Relaxed structures: TiN(001) on YPO4(100) (zircon structure)

The metal film is strained to fit the substrate, and the learned potential PET-MAD placed it. DFT then relaxed the substrate's upper half and the film's two nearest planes, with the rest of the film rigid.

The interface (56 N, 72 O, 18 P, 56 Ti and 18 Y atoms), relaxed in r2SCAN+rVV10:
220
Lattice="6.0188 0 0 0 20.6291 0 0 0 28.902" pbc="T T F"
O 4 0 5.5
O 3.521 3.437 5.5
O 4 6.876 5.5
O 3.521 10.314 5.5
O 4 13.753 5.5
O 3.521 17.19 5.5
P 2.992 0 6.622
O 1.987 1.187 6.608
O 5.536 2.251 6.607
P 4.531 3.439 6.621
O 5.535 4.627 6.606
O 1.987 5.688 6.609
P 2.992 6.876 6.622
O 1.987 8.064 6.608
O 5.536 9.127 6.607
P 4.531 10.315 6.621
O 5.535 11.503 6.606
O 1.987 12.565 6.609
P 2.992 13.752 6.622
O 1.987 14.94 6.608
O 5.536 16.003 6.607
P 4.531 17.191 6.621
O 5.535 18.38 6.606
O 1.987 19.441 6.609
Y 5.924 0 6.743
Y 1.598 3.438 6.745
Y 5.924 6.877 6.743
Y 1.598 10.315 6.745
Y 5.924 13.753 6.743
Y 1.598 17.191 6.745
O 3.885 0 7.91
O 3.639 3.438 7.911
O 3.885 6.877 7.91
O 3.639 10.314 7.911
O 3.885 13.753 7.91
O 3.639 17.191 7.911
O 0.538 0 8.936
O 0.965 3.439 8.935
O 0.538 6.876 8.936
O 0.965 10.316 8.935
O 0.538 13.752 8.936
O 0.965 17.192 8.935
P 1.505 0 10.14
Y 4.514 0 10.14
O 2.463 1.206 10.14
O 5.06 2.233 10.14
P 0 3.438 10.14
Y 3.009 3.438 10.14
O 5.06 4.644 10.14
O 2.463 5.671 10.14
P 1.505 6.876 10.14
Y 4.514 6.876 10.14
O 2.463 8.082 10.14
O 5.06 9.109 10.14
P 0 10.315 10.14
Y 3.009 10.315 10.14
O 5.06 11.52 10.14
O 2.463 12.547 10.14
P 1.505 13.753 10.14
Y 4.514 13.753 10.14
O 2.463 14.958 10.14
O 5.06 15.985 10.14
P 0 17.191 10.14
Y 3.009 17.191 10.14
O 5.06 18.396 10.14
O 2.463 19.424 10.14
O 0.538 0.012 11.348
O 0.967 3.429 11.349
O 0.537 6.871 11.343
O 0.969 10.313 11.34
O 0.537 13.754 11.34
O 0.969 17.195 11.341
O 3.904 0.025 12.376
O 3.63 3.419 12.366
O 3.921 6.872 12.372
O 3.592 10.318 12.367
O 3.937 13.754 12.365
O 3.599 17.197 12.37
O 1.956 8.11 13.526
O 5.544 11.53 13.542
O 5.561 15.965 13.529
O 1.94 19.409 13.535
Y 1.607 3.455 13.6
P 4.578 3.482 13.595
O 5.579 4.659 13.557
O 2.015 5.72 13.641
P 2.96 6.941 13.586
Y 5.943 6.911 13.59
O 5.52 9.145 13.588
Y 1.57 10.334 13.58
P 4.557 10.348 13.578
O 1.991 12.552 13.55
P 2.971 13.74 13.575
Y 5.958 13.746 13.577
O 2.002 14.937 13.572
P 4.563 17.14 13.582
Y 1.577 17.165 13.585
O 5.515 18.354 13.618
P 2.951 20.574 13.599
Y 5.925 20.611 13.6
O 2.02 1.179 13.694
O 5.522 2.255 13.679
O 3.606 3.607 14.761
O 3.918 7.089 14.763
O 3.603 10.415 14.766
O 3.925 13.708 14.765
O 3.607 17.017 14.763
O 3.917 20.402 14.765
N 5.299 0.36 16.943
N 2.246 6.204 16.945
N 5.293 6.199 16.918
N 2.24 9.154 16.909
N 5.28 9.16 16.925
Ti 3.761 10.626 16.945
N 2.246 12.124 16.916
N 5.282 12.118 16.913
Ti 3.765 13.609 16.945
N 2.247 15.083 16.922
N 5.285 15.088 16.909
Ti 3.76 16.591 16.95
N 2.236 18.048 16.911
N 5.28 18.042 16.936
N 2.245 0.354 16.969
N 2.224 3.267 16.957
N 5.284 3.271 16.978
Ti 3.757 4.699 17.009
Ti 3.768 7.647 16.955
Ti 3.769 19.552 16.982
Ti 0.752 1.809 17.09
Ti 3.762 1.819 17.075
Ti 0.746 4.759 17.078
Ti 0.768 7.71 17.068
Ti 0.737 10.655 17.071
Ti 0.771 13.596 17.072
Ti 0.739 16.539 17.069
Ti 0.765 19.488 17.073
N 0.755 7.704 19.049
N 0.754 10.65 19.048
N 3.764 10.647 19.049
N 0.754 13.598 19.048
N 3.764 13.6 19.049
N 0.754 16.545 19.048
N 3.764 16.551 19.049
Ti 2.277 0.331 19.092
Ti 5.256 0.329 19.082
N 0.754 1.809 19.067
N 3.764 1.81 19.086
Ti 2.268 3.288 19.088
Ti 5.252 3.287 19.097
N 0.753 4.76 19.059
N 3.763 4.753 19.065
Ti 2.283 6.229 19.076
Ti 5.247 6.231 19.065
N 3.764 7.697 19.05
Ti 2.287 9.174 19.059
Ti 5.24 9.173 19.067
Ti 2.29 12.123 19.064
Ti 5.238 12.124 19.062
Ti 2.289 15.075 19.065
Ti 5.239 15.073 19.06
Ti 2.283 18.02 19.061
Ti 5.242 18.021 19.072
N 0.755 19.489 19.055
N 3.764 19.496 19.058
N 2.259 0.336 21.195
N 5.268 0.336 21.195
Ti 0.754 1.81 21.195
Ti 3.764 1.81 21.195
N 2.259 3.283 21.195
N 5.268 3.283 21.195
Ti 0.754 4.757 21.195
Ti 3.764 4.757 21.195
N 2.259 6.23 21.195
N 5.268 6.23 21.195
Ti 0.754 7.704 21.195
Ti 3.764 7.704 21.195
N 2.259 9.178 21.195
N 5.268 9.178 21.195
Ti 0.754 10.651 21.195
Ti 3.764 10.651 21.195
N 2.259 12.124 21.195
N 5.268 12.124 21.195
Ti 0.754 13.598 21.195
Ti 3.764 13.598 21.195
N 2.259 15.072 21.195
N 5.268 15.072 21.195
Ti 0.754 16.545 21.195
Ti 3.764 16.545 21.195
N 2.259 18.018 21.195
N 5.268 18.018 21.195
Ti 0.754 19.492 21.195
Ti 3.764 19.492 21.195
Ti 2.259 0.336 23.308
Ti 5.268 0.336 23.308
N 0.754 1.81 23.308
N 3.764 1.81 23.308
Ti 2.259 3.283 23.308
Ti 5.268 3.283 23.308
N 0.754 4.757 23.308
N 3.764 4.757 23.308
Ti 2.259 6.23 23.308
Ti 5.268 6.23 23.308
N 0.754 7.704 23.308
N 3.764 7.704 23.308
Ti 2.259 9.177 23.308
Ti 5.268 9.177 23.308
N 0.754 10.651 23.308
N 3.764 10.651 23.308
Ti 2.259 12.124 23.308
Ti 5.268 12.124 23.308
N 0.754 13.598 23.308
N 3.764 13.598 23.308
Ti 2.259 15.072 23.308
Ti 5.268 15.072 23.308
N 0.754 16.545 23.308
N 3.764 16.545 23.308
Ti 2.259 18.018 23.308
Ti 5.268 18.018 23.308
N 0.754 19.492 23.308
N 3.764 19.492 23.308

The substrate's slab alone (72 O, 18 P and 18 Y atoms), relaxed in r2SCAN+rVV10:
108
Lattice="6.0188 0 0 0 20.6291 0 0 0 28.902" pbc="T T F"
O 4 0 5.5
O 3.521 3.437 5.5
O 4 6.876 5.5
O 3.521 10.314 5.5
O 4 13.753 5.5
O 3.521 17.19 5.5
P 2.992 0 6.622
O 1.987 1.187 6.608
O 5.536 2.251 6.607
P 4.531 3.439 6.621
O 5.535 4.627 6.606
O 1.987 5.688 6.609
P 2.992 6.876 6.622
O 1.987 8.064 6.608
O 5.536 9.127 6.607
P 4.531 10.315 6.621
O 5.535 11.503 6.606
O 1.987 12.565 6.609
P 2.992 13.752 6.622
O 1.987 14.94 6.608
O 5.536 16.003 6.607
P 4.531 17.191 6.621
O 5.535 18.38 6.606
O 1.987 19.441 6.609
Y 5.924 0 6.743
Y 1.598 3.438 6.745
Y 5.924 6.877 6.743
Y 1.598 10.315 6.745
Y 5.924 13.753 6.743
Y 1.598 17.191 6.745
O 3.885 0 7.91
O 3.639 3.438 7.911
O 3.885 6.877 7.91
O 3.639 10.314 7.911
O 3.885 13.753 7.91
O 3.639 17.191 7.911
O 0.538 0 8.936
O 0.965 3.439 8.935
O 0.538 6.876 8.936
O 0.965 10.316 8.935
O 0.538 13.752 8.936
O 0.965 17.192 8.935
P 1.505 0 10.141
Y 4.514 0 10.141
O 2.463 1.206 10.141
O 5.06 2.233 10.141
P 0 3.438 10.141
Y 3.009 3.438 10.141
O 5.06 4.644 10.141
O 2.463 5.671 10.141
P 1.505 6.876 10.141
Y 4.514 6.876 10.141
O 2.463 8.082 10.141
O 5.06 9.109 10.141
P 0 10.315 10.141
Y 3.009 10.315 10.141
O 5.06 11.52 10.141
O 2.463 12.547 10.141
P 1.505 13.753 10.141
Y 4.514 13.753 10.141
O 2.463 14.958 10.141
O 5.06 15.985 10.141
P 0 17.191 10.141
Y 3.009 17.191 10.141
O 5.06 18.396 10.141
O 2.463 19.424 10.141
O 0.538 0 11.346
O 0.966 3.439 11.346
O 0.538 6.876 11.346
O 0.966 10.315 11.346
O 0.538 13.753 11.346
O 0.966 17.191 11.346
O 3.639 3.437 12.37
O 3.887 6.874 12.37
O 3.639 10.313 12.37
O 3.887 13.751 12.37
O 3.639 17.19 12.37
O 3.887 20.627 12.37
Y 5.925 -0.001 13.538
Y 1.599 3.437 13.537
Y 5.925 6.875 13.538
Y 1.599 10.314 13.537
Y 5.925 13.752 13.538
Y 1.599 17.19 13.537
P 2.993 -0.001 13.658
O 1.988 1.186 13.668
O 5.538 2.25 13.673
P 4.532 3.437 13.659
O 5.535 4.626 13.673
O 1.988 5.688 13.673
P 2.993 6.875 13.658
O 1.988 8.063 13.668
O 5.538 9.127 13.673
P 4.532 10.313 13.659
O 5.535 11.502 13.673
O 1.988 12.564 13.673
P 2.993 13.752 13.658
O 1.988 14.939 13.668
O 5.538 16.003 13.673
P 4.532 17.19 13.659
O 5.535 18.378 13.673
O 1.988 19.441 13.673
O 4.002 0.001 14.781
O 3.522 3.434 14.78
O 4.002 6.877 14.781
O 3.522 10.31 14.78
O 4.002 13.753 14.781
O 3.522 17.187 14.78

The strained film alone (56 N and 56 Ti atoms), relaxed in r2SCAN+rVV10:
112
Lattice="6.0188 0 0 0 20.6291 0 0 0 28.902" pbc="T T F"
N 0.247 0.341 17.003
N 3.257 0.341 17.003
N 0.247 3.288 17.003
N 3.257 3.288 17.003
N 0.247 6.235 17.003
N 3.257 6.235 17.003
N 0.247 9.182 17.003
N 3.257 9.182 17.003
N 0.247 12.129 17.003
N 3.257 12.129 17.003
N 0.247 15.076 17.003
N 3.257 15.076 17.003
N 0.247 18.023 17.003
N 3.257 18.023 17.003
Ti 1.752 1.815 17.16
Ti 4.761 1.815 17.16
Ti 1.752 4.762 17.16
Ti 4.761 4.762 17.16
Ti 1.752 7.709 17.16
Ti 4.761 7.709 17.16
Ti 1.752 10.656 17.16
Ti 4.761 10.656 17.16
Ti 1.752 13.603 17.16
Ti 4.761 13.603 17.16
Ti 1.752 16.55 17.16
Ti 4.761 16.55 17.16
Ti 1.752 19.497 17.16
Ti 4.761 19.497 17.16
Ti 0.247 0.341 19.166
Ti 3.257 0.341 19.166
N 1.752 1.815 19.157
N 4.761 1.815 19.157
Ti 0.247 3.288 19.166
Ti 3.257 3.288 19.166
N 1.752 4.762 19.157
N 4.761 4.762 19.157
Ti 0.247 6.235 19.166
Ti 3.257 6.235 19.166
N 1.752 7.709 19.157
N 4.761 7.709 19.157
Ti 0.247 9.182 19.166
Ti 3.257 9.182 19.166
N 1.752 10.656 19.157
N 4.761 10.656 19.157
Ti 0.247 12.129 19.166
Ti 3.257 12.129 19.166
N 1.752 13.603 19.157
N 4.761 13.603 19.157
Ti 0.247 15.076 19.166
Ti 3.257 15.076 19.166
N 1.752 16.55 19.157
N 4.761 16.55 19.157
Ti 0.247 18.023 19.166
Ti 3.257 18.023 19.166
N 1.752 19.497 19.157
N 4.761 19.497 19.157
N 0.247 0.341 21.285
N 3.256 0.341 21.285
Ti 1.751 1.815 21.285
Ti 4.761 1.815 21.285
N 0.247 3.288 21.285
N 3.256 3.288 21.285
Ti 1.751 4.761 21.285
Ti 4.761 4.761 21.285
N 0.247 6.235 21.285
N 3.256 6.235 21.285
Ti 1.751 7.708 21.285
Ti 4.761 7.708 21.285
N 0.247 9.182 21.285
N 3.256 9.182 21.285
Ti 1.751 10.655 21.285
Ti 4.761 10.655 21.285
N 0.247 12.129 21.285
N 3.256 12.129 21.285
Ti 1.751 13.603 21.285
Ti 4.761 13.603 21.285
N 0.247 15.076 21.285
N 3.256 15.076 21.285
Ti 1.751 16.55 21.285
Ti 4.761 16.55 21.285
N 0.247 18.023 21.285
N 3.256 18.023 21.285
Ti 1.751 19.497 21.285
Ti 4.761 19.497 21.285
Ti 0.247 0.341 23.398
Ti 3.256 0.341 23.398
N 1.751 1.815 23.398
N 4.761 1.815 23.398
Ti 0.247 3.288 23.398
Ti 3.256 3.288 23.398
N 1.751 4.761 23.398
N 4.761 4.761 23.398
Ti 0.247 6.235 23.398
Ti 3.256 6.235 23.398
N 1.751 7.708 23.398
N 4.761 7.708 23.398
Ti 0.247 9.182 23.398
Ti 3.256 9.182 23.398
N 1.751 10.655 23.398
N 4.761 10.655 23.398
Ti 0.247 12.129 23.398
Ti 3.256 12.129 23.398
N 1.751 13.603 23.398
N 4.761 13.603 23.398
Ti 0.247 15.076 23.398
Ti 3.256 15.076 23.398
N 1.751 16.55 23.398
N 4.761 16.55 23.398
Ti 0.247 18.023 23.398
Ti 3.256 18.023 23.398
N 1.751 19.497 23.398
N 4.761 19.497 23.398
